Relaxed structures: Pm-3m LaAlO3(100) on Fd-3m C(100)

4 cells of LaAlO3(100) on 9 of C(100), with [001] along [011]; the film is strained by +0.0% and +0.0% in the plane and +0.2% along its normal. The learned potential PET-MAD placed the film on the substrate, for up to three pairs of terminations. DFT then relaxed up to 6 Å on each side of the interface, with the rest of the substrate held and the rest of the film rigid, and the same atoms of each slab alone.

The interface (20 Al, 144 C, 18 H, 20 La and 60 O atoms), relaxed in r2SCAN+rVV10:
262
Lattice="7.5494 0 0 0 7.5494 0 0 0 48" pbc="T T F"
H 2.271 1.26 7.005
H 4.787 1.26 7.005
H 7.304 1.26 7.005
H 2.271 3.776 7.005
H 4.787 3.776 7.005
H 7.304 3.776 7.005
H 2.271 6.293 7.005
H 4.787 6.293 7.005
H 7.304 6.293 7.005
H 1.154 1.255 7.77
H 3.671 1.255 7.77
H 6.187 1.255 7.77
H 1.154 3.772 7.77
H 3.671 3.772 7.77
H 6.187 3.772 7.77
H 1.154 6.288 7.77
H 3.671 6.288 7.77
H 6.187 6.288 7.77
C 0.148 1.259 8.022
C 2.665 1.259 8.022
C 5.181 1.259 8.022
C 0.148 3.775 8.022
C 2.665 3.775 8.022
C 5.181 3.775 8.022
C 0.148 6.292 8.022
C 2.665 6.292 8.022
C 5.181 6.292 8.022
C 2.511 0.001 8.857
C 5.028 0.001 8.857
C 7.544 0.001 8.857
C 2.511 2.517 8.857
C 5.028 2.517 8.857
C 7.544 2.517 8.857
C 2.511 5.034 8.857
C 5.028 5.034 8.857
C 7.544 5.034 8.857
C 1.256 0 9.756
C 3.773 0 9.756
C 6.289 0 9.756
C 1.256 2.517 9.756
C 3.773 2.517 9.756
C 6.289 2.517 9.756
C 1.256 5.033 9.756
C 3.773 5.033 9.756
C 6.289 5.033 9.756
C 1.259 1.258 10.639
C 3.775 1.258 10.639
C 6.292 1.258 10.639
C 1.259 3.775 10.639
C 3.775 3.775 10.639
C 6.292 3.775 10.639
C 1.259 6.291 10.639
C 3.775 6.291 10.639
C 6.292 6.291 10.639
C 0 1.258 11.527
C 2.516 1.258 11.527
C 5.033 1.258 11.527
C 0 3.774 11.527
C 2.516 3.774 11.527
C 5.033 3.774 11.527
C 0 6.291 11.527
C 2.516 6.291 11.527
C 5.033 6.291 11.527
C 0 0 12.413
C 2.517 0 12.413
C 5.033 0 12.413
C 0 2.517 12.413
C 2.517 2.517 12.413
C 5.033 2.517 12.413
C 0 5.033 12.413
C 2.517 5.033 12.413
C 5.033 5.033 12.413
C 1.258 0 13.302
C 3.775 0 13.302
C 6.291 0 13.302
C 1.258 2.517 13.302
C 3.775 2.517 13.302
C 6.291 2.517 13.302
C 1.258 5.033 13.302
C 3.775 5.033 13.302
C 6.291 5.033 13.302
C 1.258 1.258 14.192
C 3.775 1.258 14.192
C 6.291 1.258 14.192
C 1.258 3.775 14.192
C 3.775 3.775 14.192
C 6.291 3.775 14.192
C 1.258 6.291 14.192
C 3.775 6.291 14.192
C 6.291 6.291 14.192
C 0 1.258 15.082
C 2.517 1.258 15.082
C 5.033 1.258 15.082
C 0 3.775 15.082
C 2.517 3.775 15.082
C 5.033 3.775 15.082
C 0 6.291 15.082
C 2.517 6.291 15.082
C 5.033 6.291 15.082
C 0 0 15.972
C 2.517 0 15.972
C 5.033 0 15.972
C 0 2.517 15.972
C 2.517 2.517 15.972
C 5.033 2.517 15.972
C 0 5.033 15.972
C 2.517 5.033 15.972
C 5.033 5.033 15.972
C 1.258 0 16.861
C 3.775 0 16.861
C 6.291 0 16.861
C 1.258 2.517 16.861
C 3.775 2.517 16.861
C 6.291 2.517 16.861
C 1.258 5.033 16.861
C 3.775 5.033 16.861
C 6.291 5.033 16.861
C 1.269 1.263 17.735
C 6.281 1.263 17.737
C 1.268 3.77 17.736
C 6.281 3.77 17.736
C 1.271 6.291 17.726
C 6.282 6.291 17.729
C 3.777 1.262 17.789
C 3.774 3.771 17.788
C 3.775 6.291 17.782
C 0.003 6.29 18.545
C 0.001 1.261 18.559
C 0 3.769 18.559
C 2.508 1.268 18.696
C 5.045 1.262 18.696
C 2.507 3.77 18.697
C 5.043 3.769 18.694
C 2.504 6.291 18.684
C 5.047 6.292 18.683
C 7.545 0.001 19.373
C 7.541 2.515 19.405
C 7.543 5.029 19.374
C 2.481 0.005 19.586
C 5.066 0.004 19.594
C 2.48 2.518 19.631
C 5.066 2.517 19.627
C 2.477 5.031 19.59
C 5.065 5.028 19.592
C 1.158 0.007 20.404
C 6.394 0.006 20.405
C 1.156 2.518 20.444
C 6.392 2.517 20.448
C 1.154 5.028 20.409
C 6.392 5.028 20.407
C 3.785 0.037 20.5
C 3.784 4.99 20.502
C 3.789 2.515 20.599
C 0.722 1.25 21.128
C 0.721 3.784 21.131
C 0.677 6.294 21.076
C 6.844 6.291 21.1
C 6.818 1.248 21.155
C 6.817 3.785 21.156
C 3.713 6.289 21.263
C 3.725 1.238 21.384
C 3.723 3.789 21.387
O 3.477 6.288 22.464
O 1.648 2.514 24.028
O 5.238 2.51 24.038
O 1.266 6.283 24.048
O 5.617 6.287 24.045
La 7.199 0.582 24.112
La 3.432 0.723 24.06
La 3.429 4.302 24.06
La 7.198 4.439 24.111
O 3.434 6.285 25.771
O 1.535 0.625 25.939
O 5.324 0.623 25.938
Al 1.545 2.512 25.933
Al 5.321 2.512 25.932
O 7.209 2.51 25.883
O 1.533 4.398 25.943
O 5.327 4.4 25.937
Al 1.537 6.286 25.921
Al 5.328 6.286 25.925
O 3.433 2.513 26.016
O 7.207 6.288 26.138
La 3.432 0.617 27.839
La 7.209 0.628 27.844
O 1.507 2.51 27.834
O 5.36 2.512 27.832
La 3.433 4.406 27.839
La 7.209 4.395 27.844
O 1.639 6.287 27.83
O 5.227 6.286 27.831
O 1.549 0.624 29.727
O 5.323 0.624 29.727
Al 1.546 2.511 29.727
O 3.433 2.511 29.727
Al 5.321 2.511 29.727
O 7.207 2.511 29.727
O 1.549 4.399 29.727
O 5.323 4.399 29.727
Al 1.546 6.286 29.727
O 3.433 6.286 29.727
Al 5.321 6.286 29.727
O 7.207 6.286 29.727
La 3.434 0.624 31.618
La 7.208 0.624 31.618
O 1.545 2.511 31.618
O 5.32 2.511 31.618
La 3.434 4.399 31.618
La 7.208 4.399 31.618
O 1.545 6.286 31.618
O 5.32 6.286 31.618
O 1.549 0.624 33.509
O 5.323 0.624 33.509
Al 1.546 2.511 33.509
O 3.433 2.511 33.509
Al 5.321 2.511 33.509
O 7.207 2.511 33.509
O 1.549 4.399 33.509
O 5.323 4.399 33.509
Al 1.546 6.286 33.509
O 3.433 6.286 33.509
Al 5.321 6.286 33.509
O 7.207 6.286 33.509
La 3.434 0.624 35.4
La 7.208 0.624 35.4
O 1.545 2.511 35.4
O 5.32 2.511 35.4
La 3.434 4.399 35.4
La 7.208 4.399 35.4
O 1.545 6.286 35.4
O 5.32 6.286 35.4
O 3.433 6.286 37.147
O 1.531 0.629 37.283
O 5.338 0.629 37.283
Al 1.539 2.51 37.262
O 3.433 2.508 37.313
Al 5.328 2.51 37.261
O 7.207 2.512 37.253
O 1.535 4.391 37.283
O 5.335 4.391 37.283
Al 1.573 6.285 37.281
Al 5.293 6.285 37.281
O 7.207 6.282 37.397
La 3.434 0.691 39.194
La 7.208 0.7 39.186
O 1.49 2.509 39.169
O 5.374 2.509 39.17
La 3.433 4.333 39.192
La 7.208 4.325 39.186
O 1.794 6.283 39.164
O 5.07 6.283 39.164
O 7.208 6.288 40.78
Al 1.37 6.286 40.907
Al 5.497 6.286 40.907
Al 1.574 2.511 41.013
O 3.433 2.512 40.968
Al 5.292 2.512 41.013
O 1.677 0.512 41.067
O 5.188 0.511 41.068
O 7.207 2.51 41.056
O 1.676 4.509 41.066
O 5.191 4.51 41.068

The strained slab of Pm-3m LaAlO3(100) alone (20 Al, 20 La and 60 O atoms), relaxed in r2SCAN+rVV10:
100
Lattice="7.5494 0 0 0 7.5494 0 0 0 32" pbc="T T F"
O 3.421 6.489 6.797
La 3.421 0.689 8.107
O 1.52 2.467 8.114
O 5.323 2.467 8.113
La 3.422 4.753 8.062
O 1.163 6.253 8.261
O 5.68 6.253 8.261
La 7.196 0.604 8.369
La 7.196 4.423 8.404
O 3.421 6.441 9.891
O 1.386 0.628 10.121
O 5.457 0.628 10.12
Al 1.577 2.521 10.058
Al 5.266 2.521 10.058
O 7.196 2.635 10.097
O 1.657 4.401 10.081
O 5.186 4.401 10.081
Al 1.51 6.291 10.124
Al 5.333 6.291 10.124
O 3.421 2.363 10.175
O 7.196 6.162 10.388
La 3.421 0.621 12.01
La 7.196 0.642 12.034
O 1.507 2.518 12.005
O 5.335 2.518 12.004
La 3.422 4.377 12.004
O 1.658 6.284 12.004
O 5.184 6.284 12.003
La 7.196 4.362 12.053
O 1.537 0.618 13.907
O 5.312 0.618 13.907
Al 1.534 2.505 13.907
O 3.421 2.505 13.906
Al 5.309 2.505 13.907
O 7.196 2.505 13.906
O 1.537 4.393 13.907
O 5.312 4.393 13.907
Al 1.534 6.28 13.907
O 3.421 6.279 13.906
Al 5.309 6.28 13.907
O 7.196 6.279 13.906
La 3.422 0.618 15.798
La 7.197 0.618 15.798
O 1.534 2.505 15.798
O 5.308 2.505 15.798
La 3.422 4.393 15.798
La 7.197 4.393 15.798
O 1.534 6.28 15.798
O 5.308 6.28 15.798
O 1.537 0.618 17.689
O 5.312 0.618 17.689
Al 1.534 2.505 17.689
O 3.421 2.505 17.688
Al 5.309 2.505 17.689
O 7.196 2.505 17.688
O 1.537 4.393 17.689
O 5.312 4.393 17.689
Al 1.534 6.28 17.689
O 3.421 6.279 17.688
Al 5.309 6.28 17.689
O 7.196 6.279 17.688
La 3.422 0.618 19.58
La 7.197 0.618 19.58
O 1.534 2.505 19.58
O 5.308 2.505 19.58
La 3.422 4.393 19.58
La 7.197 4.393 19.58
O 1.534 6.28 19.58
O 5.308 6.28 19.58
O 3.421 6.28 21.327
Al 1.527 2.504 21.441
Al 5.316 2.504 21.441
O 7.196 2.506 21.433
O 1.519 0.623 21.462
O 5.327 0.623 21.463
O 3.422 2.502 21.492
O 1.523 4.385 21.463
O 5.323 4.385 21.463
Al 1.561 6.279 21.461
Al 5.282 6.279 21.46
O 7.196 6.276 21.576
O 1.479 2.503 23.349
O 5.362 2.503 23.349
O 1.782 6.277 23.344
O 5.058 6.277 23.344
La 3.423 0.684 23.373
La 7.197 0.693 23.366
La 3.422 4.326 23.372
La 7.197 4.319 23.366
O 7.196 6.282 24.959
O 3.421 2.506 25.148
Al 1.358 6.28 25.087
Al 5.485 6.28 25.086
O 1.666 0.506 25.247
O 5.176 0.505 25.248
Al 1.563 2.505 25.193
Al 5.28 2.505 25.193
O 7.195 2.504 25.235
O 1.664 4.503 25.245
O 5.179 4.504 25.247

The strained slab of Pm-3m LaAlO3(100) alone (20 Al, 20 La and 60 O atoms), relaxed in r2SCAN+rVV10:
100
Lattice="7.5494 0 0 0 7.5494 0 0 0 32" pbc="T T F"
O 0.975 1.194 6.782
O 4.48 1.194 6.781
O 0.973 4.737 6.782
O 4.482 4.737 6.782
Al 0.869 6.741 6.833
Al 4.587 6.743 6.834
O 6.502 6.741 6.802
Al 0.664 2.965 6.938
Al 4.791 2.965 6.938
O 2.727 6.74 6.894
O 6.502 2.964 7.078
La 2.728 1.018 8.654
La 6.503 1.008 8.662
O 1.093 2.966 8.682
O 4.362 2.965 8.682
La 2.728 4.915 8.652
La 6.502 4.924 8.659
O 0.785 6.74 8.678
O 4.67 6.74 8.678
O 6.502 2.972 10.447
O 2.728 6.747 10.538
O 0.817 1.073 10.567
O 4.639 1.073 10.567
Al 0.869 2.966 10.572
Al 4.586 2.966 10.572
O 0.831 4.857 10.568
O 4.625 4.858 10.568
Al 0.833 6.74 10.591
Al 4.622 6.74 10.591
O 6.502 6.733 10.598
O 2.728 2.957 10.705
La 2.728 1.078 12.462
La 6.503 1.078 12.462
O 0.84 2.966 12.462
O 4.615 2.966 12.462
La 2.728 4.853 12.462
La 6.503 4.853 12.462
O 0.84 6.74 12.462
O 4.615 6.74 12.462
O 0.843 1.078 14.353
O 4.618 1.078 14.353
Al 0.841 2.965 14.353
O 2.727 2.965 14.353
Al 4.615 2.965 14.353
O 6.502 2.965 14.353
O 0.843 4.853 14.353
O 4.618 4.853 14.353
Al 0.841 6.74 14.353
O 2.727 6.74 14.353
Al 4.615 6.74 14.353
O 6.502 6.74 14.353
La 2.728 1.078 16.244
La 6.503 1.078 16.244
O 0.84 2.966 16.244
O 4.615 2.966 16.244
La 2.728 4.853 16.244
La 6.503 4.853 16.244
O 0.84 6.74 16.244
O 4.615 6.74 16.244
O 0.843 1.078 18.135
O 4.618 1.078 18.135
Al 0.841 2.965 18.135
O 2.727 2.965 18.134
Al 4.615 2.965 18.135
O 6.502 2.965 18.134
O 0.843 4.853 18.135
O 4.618 4.853 18.135
Al 0.841 6.74 18.135
O 2.727 6.74 18.134
Al 4.615 6.74 18.135
O 6.502 6.74 18.134
La 6.501 1.046 19.999
La 2.726 1.065 20.031
O 0.964 2.966 20.022
O 4.491 2.963 20.022
La 2.727 4.871 20.031
La 6.501 4.889 20
O 0.807 6.739 20.023
O 4.647 6.741 20.023
O 6.502 2.959 21.633
O 2.726 6.734 21.836
O 0.833 1.078 21.918
O 4.624 1.078 21.924
Al 0.818 2.966 21.893
Al 4.638 2.965 21.893
O 0.823 4.852 21.921
O 4.633 4.853 21.918
O 6.501 6.742 21.937
Al 0.881 6.74 21.971
Al 4.572 6.74 21.972
O 2.728 2.969 22.122
La 6.504 1.113 23.635
La 6.506 4.825 23.636
O 0.467 2.964 23.755
O 4.983 2.97 23.756
La 2.727 1.23 23.915
La 2.736 4.697 23.916
O 0.83 6.746 23.902
O 4.613 6.737 23.903
O 2.728 2.964 25.207

The interface (20 Al, 144 C, 18 H, 20 La and 60 O atoms), relaxed in r2SCAN+rVV10:
262
Lattice="7.5494 0 0 0 7.5494 0 0 0 48" pbc="T T F"
H 2.271 1.26 6.518
H 4.787 1.26 6.518
H 7.304 1.26 6.518
H 2.271 3.776 6.518
H 4.787 3.776 6.518
H 7.304 3.776 6.518
H 2.271 6.293 6.518
H 4.787 6.293 6.518
H 7.304 6.293 6.518
H 1.154 1.255 7.283
H 3.671 1.255 7.283
H 6.187 1.255 7.283
H 1.154 3.772 7.283
H 3.671 3.772 7.283
H 6.187 3.772 7.283
H 1.154 6.288 7.283
H 3.671 6.288 7.283
H 6.187 6.288 7.283
C 0.148 1.259 7.535
C 2.665 1.259 7.535
C 5.181 1.259 7.535
C 0.148 3.775 7.535
C 2.665 3.775 7.535
C 5.181 3.775 7.535
C 0.148 6.292 7.535
C 2.665 6.292 7.535
C 5.181 6.292 7.535
C 2.511 0.001 8.37
C 5.028 0.001 8.37
C 7.544 0.001 8.37
C 2.511 2.517 8.37
C 5.028 2.517 8.37
C 7.544 2.517 8.37
C 2.511 5.034 8.37
C 5.028 5.034 8.37
C 7.544 5.034 8.37
C 1.256 0 9.269
C 3.773 0 9.269
C 6.289 0 9.269
C 1.256 2.517 9.269
C 3.773 2.517 9.269
C 6.289 2.517 9.269
C 1.256 5.033 9.269
C 3.773 5.033 9.269
C 6.289 5.033 9.269
C 1.259 1.258 10.152
C 3.775 1.258 10.152
C 6.292 1.258 10.152
C 1.259 3.775 10.152
C 3.775 3.775 10.152
C 6.292 3.775 10.152
C 1.259 6.291 10.152
C 3.775 6.291 10.152
C 6.292 6.291 10.152
C 0 1.258 11.04
C 2.516 1.258 11.04
C 5.033 1.258 11.04
C 0 3.774 11.04
C 2.516 3.774 11.04
C 5.033 3.774 11.04
C 0 6.291 11.04
C 2.516 6.291 11.04
C 5.033 6.291 11.04
C 0 0 11.926
C 2.517 0 11.926
C 5.033 0 11.926
C 0 2.517 11.926
C 2.517 2.517 11.926
C 5.033 2.517 11.926
C 0 5.033 11.926
C 2.517 5.033 11.926
C 5.033 5.033 11.926
C 1.258 0 12.816
C 3.775 0 12.816
C 6.291 0 12.816
C 1.258 2.517 12.816
C 3.775 2.517 12.816
C 6.291 2.517 12.816
C 1.258 5.033 12.816
C 3.775 5.033 12.816
C 6.291 5.033 12.816
C 1.258 1.258 13.706
C 3.775 1.258 13.706
C 6.291 1.258 13.706
C 1.258 3.775 13.706
C 3.775 3.775 13.706
C 6.291 3.775 13.706
C 1.258 6.291 13.706
C 3.775 6.291 13.706
C 6.291 6.291 13.706
C 0 1.258 14.595
C 2.517 1.258 14.595
C 5.033 1.258 14.595
C 0 3.775 14.595
C 2.517 3.775 14.595
C 5.033 3.775 14.595
C 0 6.291 14.595
C 2.517 6.291 14.595
C 5.033 6.291 14.595
C 0 0 15.485
C 2.517 0 15.485
C 5.033 0 15.485
C 0 2.517 15.485
C 2.517 2.517 15.485
C 5.033 2.517 15.485
C 0 5.033 15.485
C 2.517 5.033 15.485
C 5.033 5.033 15.485
C 1.258 0 16.375
C 3.775 0 16.375
C 6.291 0 16.375
C 1.258 2.517 16.375
C 3.775 2.517 16.375
C 6.291 2.517 16.375
C 1.258 5.033 16.375
C 3.775 5.033 16.375
C 6.291 5.033 16.375
C 3.781 1.262 17.242
C 3.78 3.77 17.247
C 3.78 6.292 17.242
C 1.247 1.26 17.255
C 6.298 1.26 17.293
C 1.249 3.771 17.257
C 6.298 3.775 17.294
C 1.244 6.292 17.254
C 6.298 6.288 17.291
C 2.511 1.255 18.073
C 2.511 3.764 18.083
C 2.506 6.295 18.072
C 0.011 1.257 18.231
C 5.034 1.265 18.169
C 0.014 3.777 18.231
C 5.036 3.775 18.175
C 0.007 6.293 18.231
C 5.035 6.287 18.166
C 2.504 0.011 18.915
C 2.524 2.487 18.923
C 2.511 5.036 18.892
C 4.999 0.003 19.037
C 5.01 2.53 19.077
C 5.006 5.024 19.068
C 0.028 0.001 19.161
C 0.048 2.515 19.157
C 0.042 5.037 19.158
C 3.715 0.003 19.818
C 3.716 2.494 19.893
C 3.705 5.029 19.855
C 1.399 2.499 19.991
C 1.397 5.043 19.967
C 1.408 7.546 19.991
C 6.225 7.532 20.047
C 6.248 2.569 20.064
C 6.232 5.051 20.089
C 3.377 6.281 20.541
C 1.877 3.773 20.617
C 3.273 3.771 20.596
C 3.462 1.235 20.667
C 1.837 6.279 20.789
C 1.875 1.255 20.853
C 6.142 1.283 20.873
C 6.362 3.809 20.885
C 6.043 6.306 20.912
O 6.148 1.256 22.131
O 1.59 1.21 22.237
La 0.175 6.952 22.773
La 3.961 7.315 22.754
O 2.118 7.039 24.377
O 5.769 7.074 24.369
Al 1.995 1.547 24.484
O 3.949 1.465 24.462
O 3.95 5.212 24.504
O 0.163 5.298 24.536
O 0.148 1.3 24.59
Al 5.862 1.525 24.62
O 1.999 3.342 24.687
Al 2.088 5.14 24.669
Al 5.802 5.132 24.671
O 5.878 3.326 24.759
O 5.784 1.327 26.443
O 2.086 1.361 26.398
La 0.178 3.32 26.41
La 3.926 3.282 26.372
La 3.928 7.105 26.441
O 2.06 5.277 26.466
O 5.824 5.314 26.467
La 0.171 7.112 26.468
Al 2.058 1.432 28.329
O 3.936 1.353 28.338
Al 5.82 1.429 28.339
O 0.167 1.513 28.299
O 2.132 3.314 28.307
O 5.747 3.316 28.296
O 0.167 5.122 28.335
Al 2.058 5.206 28.346
Al 5.823 5.209 28.342
O 3.939 5.291 28.342
O 1.97 7.099 28.352
O 5.913 7.098 28.38
O 2.052 1.432 30.224
O 5.827 1.432 30.224
La 0.166 3.319 30.224
La 3.94 3.319 30.224
O 2.052 5.206 30.224
O 5.827 5.206 30.224
La 0.166 7.093 30.224
La 3.94 7.093 30.224
O 0.165 1.431 32.115
Al 2.053 1.431 32.115
O 3.939 1.431 32.115
Al 5.827 1.431 32.115
O 2.055 3.319 32.115
O 5.83 3.319 32.115
O 0.165 5.206 32.115
Al 2.053 5.206 32.115
O 3.939 5.206 32.115
Al 5.827 5.206 32.115
O 2.055 7.094 32.115
O 5.83 7.094 32.115
O 2.052 1.432 34.006
O 5.827 1.432 34.006
La 0.166 3.319 34.006
La 3.94 3.319 34.006
O 2.052 5.206 34.006
O 5.827 5.206 34.006
La 0.166 7.093 34.006
La 3.94 7.093 34.006
O 0.165 1.431 35.897
Al 2.053 1.431 35.897
O 3.939 1.431 35.897
Al 5.827 1.431 35.897
O 2.055 3.319 35.897
O 5.83 3.319 35.897
O 0.165 5.206 35.897
Al 2.053 5.206 35.897
O 3.939 5.206 35.897
Al 5.827 5.206 35.897
O 2.055 7.094 35.897
O 5.83 7.094 35.897
O 2.052 1.475 37.762
O 5.825 1.476 37.762
La 0.165 3.357 37.783
La 3.941 3.358 37.781
O 2.052 5.159 37.795
O 5.826 5.158 37.795
La 0.166 7.061 37.818
La 3.939 7.059 37.816
O 2.053 7.136 39.507
O 5.826 7.134 39.505
Al 2.053 1.376 39.563
Al 5.827 1.376 39.563
O 3.939 5.149 39.607
O 0.164 5.151 39.607
O 2.053 3.221 39.749
O 5.83 3.221 39.747
Al 2.051 5.363 39.748
Al 5.825 5.362 39.747
O 0.165 1.504 39.898
O 3.94 1.508 39.903
La 0.165 3.657 41.382
La 3.939 3.656 41.381
O 2.05 4.934 41.589
O 5.825 4.934 41.589

The strained slab of Pm-3m LaAlO3(100) alone (20 Al, 20 La and 60 O atoms), relaxed in r2SCAN+rVV10:
100
Lattice="7.5494 0 0 0 7.5494 0 0 0 32" pbc="T T F"
O 2.06 0.986 6.498
O 5.835 0.986 6.498
La 0.173 7.247 6.742
La 3.948 7.247 6.742
O 0.173 5.154 8.22
O 3.948 5.154 8.22
Al 2.06 1.438 8.342
Al 5.835 1.438 8.342
O 2.06 6.855 8.366
O 5.835 6.855 8.366
O 0.173 1.231 8.483
O 3.948 1.231 8.483
Al 2.06 5.011 8.547
Al 5.835 5.011 8.547
O 2.06 3.219 8.575
O 5.835 3.219 8.575
O 2.06 1.239 10.297
O 5.835 1.239 10.297
La 0.173 3.139 10.285
La 3.948 3.139 10.285
O 2.06 5.104 10.346
O 5.835 5.104 10.346
La 0.173 6.982 10.34
La 3.948 6.982 10.34
O 0.173 1.287 12.196
Al 2.06 1.288 12.208
O 3.948 1.287 12.196
Al 5.835 1.288 12.208
O 2.061 3.168 12.203
O 5.835 3.168 12.203
O 0.173 5.059 12.217
Al 2.061 5.057 12.222
O 3.948 5.059 12.217
Al 5.835 5.057 12.222
O 2.061 6.953 12.233
O 5.835 6.953 12.233
O 2.06 1.285 14.102
O 5.835 1.285 14.102
La 0.174 3.173 14.102
La 3.948 3.173 14.102
O 2.06 5.06 14.102
O 5.835 5.06 14.102
La 0.174 6.947 14.102
La 3.948 6.947 14.102
O 0.173 1.285 15.992
Al 2.061 1.285 15.993
O 3.947 1.285 15.992
Al 5.835 1.285 15.993
O 2.063 3.173 15.993
O 5.838 3.173 15.993
O 0.173 5.059 15.992
Al 2.061 5.06 15.993
O 3.947 5.059 15.992
Al 5.835 5.06 15.993
O 2.063 6.947 15.993
O 5.838 6.947 15.993
O 2.06 1.285 17.884
O 5.835 1.285 17.884
La 0.174 3.173 17.884
La 3.948 3.173 17.884
O 2.06 5.06 17.884
O 5.835 5.06 17.884
La 0.174 6.947 17.884
La 3.948 6.947 17.884
O 0.173 1.285 19.774
Al 2.061 1.285 19.775
O 3.947 1.285 19.774
Al 5.835 1.285 19.775
O 2.063 3.173 19.775
O 5.838 3.173 19.775
O 0.173 5.059 19.774
Al 2.061 5.06 19.775
O 3.947 5.059 19.774
Al 5.835 5.06 19.775
O 2.063 6.947 19.775
O 5.838 6.947 19.775
O 2.06 1.329 21.64
O 5.833 1.33 21.639
La 0.173 3.211 21.661
La 3.949 3.211 21.659
O 2.06 5.013 21.673
O 5.834 5.012 21.672
La 0.174 6.915 21.695
La 3.947 6.913 21.693
Al 2.062 1.23 23.441
Al 5.835 1.23 23.44
O 2.061 6.989 23.384
O 5.834 6.988 23.383
O 0.172 5.005 23.485
O 3.947 5.003 23.485
O 2.061 3.075 23.627
O 5.838 3.075 23.625
Al 2.059 5.217 23.625
Al 5.833 5.216 23.625
O 0.173 1.358 23.776
O 3.948 1.362 23.781
La 0.173 3.511 25.259
La 3.947 3.51 25.259
O 2.058 4.788 25.467
O 5.833 4.788 25.467
